Relaxed structures: I41/amd Sn(100) on Pm-3m Ti3AlC(110)

4 cells of Sn(100) on 3 of Ti3AlC(110), with [010] along [1-10]; the film is strained by +0.9% and −2.0% in the plane and +0.1% along its normal. The learned potential PET-MAD placed the film on the substrate, for up to three pairs of terminations. DFT then relaxed up to 6 Å on each side of the interface, with the rest of the substrate held and the rest of the film rigid, and the same atoms of each slab alone.

The interface (Al12C12Sn32Ti36), relaxed in r2SCAN+rVV10:
92
Lattice="0 5.8873 0 -12.4889 0 0 0 0 34.56" pbc="T T F"
Ti -8.327 2.942 6.787
Ti -4.164 2.942 6.787
Ti -0.001 2.942 6.787
C -10.406 2.941 6.95
C -6.243 2.941 6.95
C -2.08 2.941 6.95
Al -8.327 0.002 7.114
Al -4.164 0.002 7.114
Al -0.001 0.002 7.114
Ti -10.407 1.437 8.292
Ti -6.244 1.437 8.292
Ti -2.081 1.437 8.292
Ti -10.406 4.449 8.292
Ti -6.243 4.449 8.292
Ti -2.08 4.449 8.292
C -10.407 0 9.826
C -6.244 0 9.826
C -2.081 0 9.826
Al -8.327 2.943 9.8
Al -4.164 2.943 9.8
Al -0.001 2.943 9.8
Ti -8.326 5.883 9.903
Ti -4.163 5.883 9.903
Ti 0 5.883 9.903
Ti -10.403 1.47 11.294
Ti -6.24 1.47 11.294
Ti -2.077 1.47 11.294
Ti -10.405 4.412 11.289
Ti -6.242 4.412 11.289
Ti -2.079 4.412 11.289
Ti -8.326 2.943 12.715
Ti -4.16 2.943 12.725
Ti -0.005 2.943 12.734
Al -8.325 -0.001 12.754
Al -4.153 0 12.791
Al -0.015 0 12.779
C -10.41 2.944 12.753
C -6.246 2.944 12.764
C -2.081 2.944 12.782
Ti -10.431 1.466 14.208
Ti -6.236 1.464 14.232
Ti -10.431 4.424 14.206
Ti -6.237 4.425 14.231
Ti -2.073 1.472 14.272
Ti -2.073 4.418 14.271
Ti -8.334 0.001 15.58
Al -8.357 2.945 15.584
C -10.412 0.001 15.69
C -6.257 0.001 15.737
Ti -4.18 0.001 15.713
Ti -0.001 0.001 15.694
Al -12.457 2.945 15.734
Al -4.178 2.945 15.672
C -2.091 0.001 15.778
Ti -10.316 1.514 17.114
Ti -6.493 1.519 17.12
Ti -10.316 4.376 17.113
Ti -6.494 4.372 17.121
Ti -1.993 1.506 17.187
Ti -1.991 4.385 17.189
Sn -4.442 2.948 18.46
Sn -12.115 0.001 18.71
Sn -8.518 0.002 18.72
Sn -8.072 2.945 19.095
Sn -5.467 0.003 19.311
Sn -11.096 2.945 19.45
Sn -2.499 0.002 19.555
Sn -1.711 2.945 19.669
Sn -9.36 0.005 21.783
Sn -12.438 0.004 21.875
Sn -6.868 2.95 21.95
Sn -3.8 2.949 22.031
Sn -6.33 0.006 22.133
Sn -9.889 2.949 22.159
Sn -3.202 0.005 22.343
Sn -0.492 2.948 22.312
Sn -11.418 0.002 25.069
Sn -8.296 0.002 25.069
Sn -5.174 0.002 25.069
Sn -2.052 0.002 25.069
Sn -10.997 2.946 25.072
Sn -7.875 2.946 25.072
Sn -4.753 2.946 25.072
Sn -1.63 2.946 25.072
Sn -9.599 0.006 27.835
Sn -6.477 0.006 27.835
Sn -3.354 0.006 27.835
Sn -0.232 0.006 27.835
Sn -9.739 2.95 27.849
Sn -6.617 2.95 27.849
Sn -3.495 2.95 27.849
Sn -0.373 2.95 27.849

The strained slab of I41/amd Sn(100) alone (Sn32), relaxed in r2SCAN+rVV10:
32
Lattice="0 5.8873 0 -12.4889 0 0 0 0 21.6" pbc="T T F"
Sn -11.322 0.015 6.559
Sn -8.198 0.016 6.558
Sn -5.076 0.018 6.557
Sn -1.955 0.017 6.556
Sn -11.307 2.96 6.571
Sn -8.185 2.961 6.57
Sn -5.064 2.961 6.573
Sn -1.941 2.959 6.573
Sn -9.644 0.009 9.302
Sn -6.521 0.009 9.302
Sn -3.399 0.009 9.302
Sn -0.278 0.009 9.302
Sn -9.834 2.952 9.312
Sn -6.711 2.952 9.312
Sn -3.589 2.952 9.313
Sn -0.467 2.952 9.313
Sn -11.503 0.008 12.264
Sn -8.381 0.008 12.264
Sn -5.259 0.008 12.264
Sn -2.136 0.008 12.264
Sn -11.082 2.951 12.267
Sn -7.96 2.951 12.267
Sn -4.837 2.951 12.267
Sn -1.715 2.951 12.267
Sn -9.684 0.012 15.029
Sn -6.561 0.012 15.029
Sn -3.439 0.012 15.029
Sn -0.317 0.012 15.029
Sn -9.824 2.956 15.044
Sn -6.702 2.956 15.044
Sn -3.58 2.956 15.044
Sn -0.458 2.956 15.044

The interface (Al12C12Sn32Ti36), relaxed in r2SCAN+rVV10:
92
Lattice="0 5.8873 0 -12.4889 0 0 0 0 35.84" pbc="T T F"
Ti -10.411 1.642 7.067
Ti -6.248 1.642 7.067
Ti -2.085 1.642 7.067
C -10.409 5.856 8.064
C -6.246 5.856 8.064
C -2.083 5.856 8.064
Ti -8.326 5.812 8.207
Ti -4.163 5.812 8.207
Ti 0 5.812 8.207
Al -8.328 2.794 8.366
Al -4.165 2.794 8.366
Al -0.002 2.794 8.366
Ti -10.409 4.271 9.497
Ti -6.245 4.271 9.497
Ti -2.083 4.271 9.497
Ti -10.407 1.367 9.76
Ti -6.244 1.367 9.76
Ti -2.081 1.367 9.76
C -10.412 2.937 11.117
C -6.249 2.937 11.117
C -2.086 2.937 11.117
Al -8.33 5.826 11.105
Al -4.168 5.826 11.105
Al -0.004 5.826 11.105
Ti -8.331 2.903 11.175
Ti -4.168 2.903 11.175
Ti -0.005 2.903 11.175
Ti -10.407 1.472 12.585
Ti -6.244 1.472 12.585
Ti -2.082 1.472 12.585
Ti -10.407 4.416 12.585
Ti -6.244 4.416 12.585
Ti -2.082 4.416 12.585
Ti -8.324 5.876 13.96
Ti -4.162 5.858 13.976
Ti -0.007 5.87 13.959
Al -8.311 2.903 14.092
Al -4.168 2.89 14.098
Al -0.018 2.898 14.089
C -10.412 5.869 14.057
C -6.243 5.866 14.091
C -2.083 5.861 14.084
Ti -10.421 4.292 15.413
Ti -6.213 4.31 15.487
Ti -2.116 4.294 15.474
Ti -10.416 1.335 15.648
Ti -6.191 1.35 15.696
Ti -2.146 1.329 15.688
Al -12.475 5.696 16.705
Al -8.348 5.695 16.701
Al -4.157 5.693 16.847
C -10.408 2.925 17.001
Ti 0 2.721 17.15
Ti -8.335 2.766 17.134
C -6.249 2.918 17.099
C -2.098 2.904 17.065
Ti -4.178 2.772 17.42
Ti -10.464 4.561 18.229
Ti -1.88 4.545 18.287
Ti -6.372 4.633 18.268
Sn -8.784 0.618 19.302
Sn -0.112 0.536 19.432
Sn -3.621 0.45 19.544
Sn -12.22 3.325 20.04
Sn -8.659 3.408 20.024
Sn -5.697 2.934 20.298
Sn -2.723 3.184 20.521
Sn -6.291 0.138 20.843
Sn -10.928 0.367 21.992
Sn -11.301 3.284 22.875
Sn -8.197 3.27 22.991
Sn -4.331 0.306 23.162
Sn -1.269 0.263 23.17
Sn -5.051 3.258 23.153
Sn -8.007 0.317 23.27
Sn -1.813 3.195 23.269
Sn -9.582 0.274 26.035
Sn -6.46 0.274 26.035
Sn -3.338 0.274 26.035
Sn -0.216 0.274 26.035
Sn -12.283 3.218 26.039
Sn -9.161 3.218 26.039
Sn -6.039 3.218 26.039
Sn -2.917 3.218 26.039
Sn -10.885 0.278 28.801
Sn -7.763 0.278 28.801
Sn -4.641 0.278 28.801
Sn -1.518 0.278 28.801
Sn -11.026 3.223 28.815
Sn -7.904 3.223 28.815
Sn -4.781 3.223 28.815
Sn -1.659 3.223 28.815

The interface (Al12C12Sn32Ti36), relaxed in r2SCAN+rVV10:
92
Lattice="0 5.8873 0 -12.4889 0 0 0 0 34.56" pbc="T T F"
Ti -10.414 1.429 6.685
Ti -6.251 1.429 6.685
Ti -2.088 1.429 6.685
Ti -10.412 4.454 6.693
Ti -6.249 4.454 6.693
Ti -2.087 4.454 6.693
Al -8.331 2.942 7.996
Al -4.168 2.942 7.996
Al -0.005 2.942 7.996
C -10.414 0.002 8.109
C -6.251 0.002 8.109
C -2.088 0.002 8.109
Ti -8.332 5.885 8.109
Ti -4.169 5.885 8.109
Ti -0.006 5.885 8.109
Ti -10.407 1.483 9.558
Ti -6.244 1.483 9.558
Ti -2.081 1.483 9.558
Ti -10.41 4.405 9.557
Ti -6.247 4.405 9.557
Ti -2.084 4.405 9.557
Al -8.33 0.002 11.013
Al -4.167 0.002 11.013
Al -0.004 0.002 11.013
C -10.412 2.943 11.022
Ti -8.33 2.943 11.022
C -6.249 2.943 11.022
Ti -4.167 2.943 11.022
C -2.086 2.943 11.022
Ti -0.004 2.943 11.022
Ti -10.412 1.467 12.482
Ti -6.236 1.458 12.483
Ti -2.095 1.457 12.484
Ti -10.412 4.431 12.479
Ti -6.242 4.42 12.484
Ti -2.088 4.416 12.487
Ti -12.486 0.002 13.9
Ti -8.333 0.005 13.893
C -10.41 0.01 13.975
Al -12.48 2.943 13.969
Al -8.337 2.944 13.965
Al -4.168 2.926 13.962
Ti -4.168 5.844 13.977
C -6.25 5.885 13.969
C -2.083 5.88 13.968
Ti -6.28 1.421 15.486
Ti -2.053 1.423 15.477
Ti -10.399 1.474 15.489
Ti -6.326 4.428 15.476
Ti -2.012 4.429 15.477
Ti -10.404 4.476 15.494
Al -12.481 0.023 16.748
Al -8.331 0.02 16.746
Al -4.163 5.879 16.776
C -2.055 2.944 16.859
C -10.404 2.952 16.868
C -6.276 2.953 16.866
Ti -4.161 3.009 16.904
Ti -8.316 2.962 17.208
Ti -0.011 2.955 17.18
Sn -10.463 4.484 18.643
Sn -5.884 1.626 18.736
Sn -2.407 1.665 18.774
Sn -4.23 4.424 19.348
Sn -7.406 4.608 19.449
Sn -1.081 4.627 19.371
Sn -11.913 1.408 19.482
Sn -8.844 1.359 19.484
Sn -6.175 1.644 22.127
Sn -3.11 1.676 22.111
Sn -9.855 4.512 22.164
Sn -3.589 4.611 22.231
Sn -0.06 1.611 22.339
Sn -0.423 4.543 22.27
Sn -6.72 4.575 22.341
Sn -9.353 1.584 22.358
Sn -11.362 1.604 25.171
Sn -8.24 1.604 25.171
Sn -5.118 1.604 25.171
Sn -1.996 1.604 25.171
Sn -10.941 4.548 25.174
Sn -7.819 4.548 25.174
Sn -4.697 4.548 25.174
Sn -1.574 4.548 25.174
Sn -9.543 1.608 27.936
Sn -6.421 1.608 27.936
Sn -3.298 1.608 27.936
Sn -0.176 1.608 27.936
Sn -9.684 4.553 27.95
Sn -6.561 4.553 27.95
Sn -3.439 4.553 27.95
Sn -0.317 4.553 27.95
